Relaxed structures: In0.25Ga0.75Sb/In0.3125Al0.6875As on GaAs0.258Sb0.742(001)

Each layer is strained to the substrate's lattice, and an alloy is one quasirandom cell.

Bulk In0.25Ga0.75Sb, strained in its (001) plane (12 Ga, 4 In and 16 Sb atoms), relaxed in r2SCAN+rVV10:
32
Lattice="8.4726 0 0 0 8.4726 0 0 0 12.8414" pbc="T T T"
Ga 4.292 4.257 0.776
Ga 8.407 4.265 0.764
Ga 4.312 8.447 0.786
In 8.416 8.449 0.781
Sb 2.108 4.239 2.22
Sb 2.216 8.47 2.316
Sb 6.352 4.254 2.436
Sb 6.278 8.463 2.533
In 2.128 2.146 4.028
In 2.128 6.326 4.032
Ga 6.339 6.334 4.048
Ga 6.339 2.144 4.051
Sb 4.314 2.131 5.719
Sb 8.39 2.121 5.701
Sb 4.328 6.34 5.7
Sb 8.376 6.351 5.681
Ga 4.28 4.248 7.25
Ga 4.283 8.459 7.249
Ga 8.423 8.459 7.25
Ga 8.42 4.249 7.252
Sb 2.127 4.314 8.729
Sb 2.119 8.391 8.747
Sb 6.351 0.002 8.874
Sb 6.335 4.234 8.855
In 2.143 2.128 10.418
Ga 6.331 2.131 10.414
Ga 2.145 6.339 10.398
Ga 6.338 6.341 10.406
Sb 8.465 6.276 11.919
Sb 8.37 2.204 12.015
Sb 4.258 6.355 12.011
Sb 4.341 2.113 12.106

Bulk In0.3125Al0.6875As, strained in its (001) plane (11 Al, 16 As and 5 In atoms), relaxed in r2SCAN+rVV10:
32
Lattice="8.4726 0 0 0 8.4726 0 0 0 11.1604" pbc="T T T"
In 0.005 4.271 0.702
Al 4.236 4.27 0.697
In 0.007 8.435 0.697
In 4.231 8.439 0.693
As 6.256 4.35 2.12
As 2.218 4.237 2.182
As 6.354 8.367 2.208
As 2.12 0.002 2.269
Al 2.135 2.135 3.568
In 6.339 2.141 3.57
Al 2.135 6.34 3.56
Al 6.339 6.338 3.564
As 8.463 6.34 4.886
As 4.247 6.354 4.912
As 0.099 2.127 4.995
As 4.136 2.118 5.022
Al -0.001 4.264 6.272
Al 4.236 4.266 6.277
Al -0.001 8.44 6.277
Al 4.235 8.442 6.282
As 6.341 0.001 7.644
As 6.353 4.234 7.618
As 2.117 4.345 7.56
As 2.127 8.365 7.587
In 2.138 2.133 8.995
Al 6.336 2.134 8.996
Al 2.133 6.338 8.989
Al 6.337 6.338 8.983
As 4.225 6.255 10.348
As 0.008 6.352 10.26
As 8.373 2.118 10.375
As 4.337 2.217 10.462

A superlattice of the two layers (15 Al, 24 As, 17 Ga, 16 In and 24 Sb atoms), relaxed in r2SCAN:
96
Lattice="8.4726 0 0 0 8.4726 0 0 0 36.0303" pbc="T T T"
Ga 8.455 4.251 0.808
Ga 4.258 8.456 0.839
In 8.45 8.453 0.764
Ga 4.251 4.248 0.853
Sb 2.103 4.261 2.317
Sb 6.364 4.223 2.436
Sb 2.189 8.45 2.382
Sb 6.288 0.013 2.504
Ga 6.342 6.337 4.007
In 2.119 2.139 4.061
Ga 6.344 2.135 4.06
In 2.12 6.334 4.111
Sb 4.319 2.127 5.724
Sb 8.381 2.118 5.716
Sb 4.358 6.344 5.702
Sb 8.342 6.353 5.692
Ga 4.287 4.248 7.247
Ga 4.289 8.458 7.247
Ga 8.411 4.249 7.252
Ga 8.412 8.457 7.25
Sb 2.124 4.314 8.715
Sb 2.115 8.388 8.727
Sb 6.349 0.003 8.866
Sb 6.337 4.234 8.853
In 2.133 2.122 10.397
Ga 6.335 2.127 10.393
Ga 2.138 6.342 10.375
Ga 6.342 6.346 10.388
Sb 8.463 6.294 11.902
Sb 8.362 2.187 11.998
Sb 4.256 6.359 11.967
Sb 4.343 2.112 12.06
Ga 4.295 4.26 13.551
Ga 8.394 4.266 13.555
Ga 4.317 8.449 13.571
In 8.405 8.449 13.637
Sb 2.11 4.226 14.969
Sb 2.242 0.016 15.115
Sb 6.338 4.268 15.218
Sb 6.237 8.454 15.361
In 2.163 2.174 16.813
Ga 6.298 2.167 16.831
In 2.161 6.306 16.764
Ga 6.295 6.315 16.876
Sb 8.386 2.121 18.396
Sb 8.417 6.355 18.376
Sb 4.313 2.244 18.542
Sb 4.274 6.232 18.523
In 0.009 4.251 20.149
In 0.006 8.46 20.148
In 4.228 8.462 20.141
Al 4.24 4.252 20.24
As 6.283 4.332 21.606
As 2.119 0.007 21.722
As 2.197 4.233 21.665
As 6.353 8.38 21.66
Al 2.13 2.127 23.035
Al 2.13 6.348 23.016
Al 6.346 6.347 23.011
In 6.347 2.13 23.05
As 8.462 6.344 24.332
As 4.25 6.356 24.349
As 0.104 2.124 24.457
As 4.134 2.117 24.475
Al 0.001 4.267 25.711
Al 4.238 4.269 25.714
Al 0.001 8.438 25.717
Al 4.238 8.44 25.719
As 6.356 4.235 27.047
As 2.119 4.346 26.986
As 2.128 8.363 27.007
As 6.346 0.001 27.068
In 2.135 2.129 28.408
Al 6.344 2.13 28.413
Al 2.132 6.343 28.399
Al 6.344 6.342 28.397
As 4.225 6.266 29.733
As 0.014 6.355 29.668
As 8.377 2.113 29.794
As 4.338 2.202 29.858
Al 4.238 4.273 31.207
In 0.018 4.275 31.265
In 0.016 8.428 31.275
In 4.231 8.431 31.259
As 6.235 4.363 32.624
As 2.255 4.242 32.706
As 6.355 8.354 32.773
As 2.13 8.47 32.849
Al 2.166 2.161 34.102
In 6.317 2.165 34.062
Al 2.164 6.315 34.107
Al 6.319 6.311 34.103
As 0.086 2.238 35.423
As 8.463 6.229 35.352
As 4.256 6.345 35.496
As 4.163 2.122 35.563
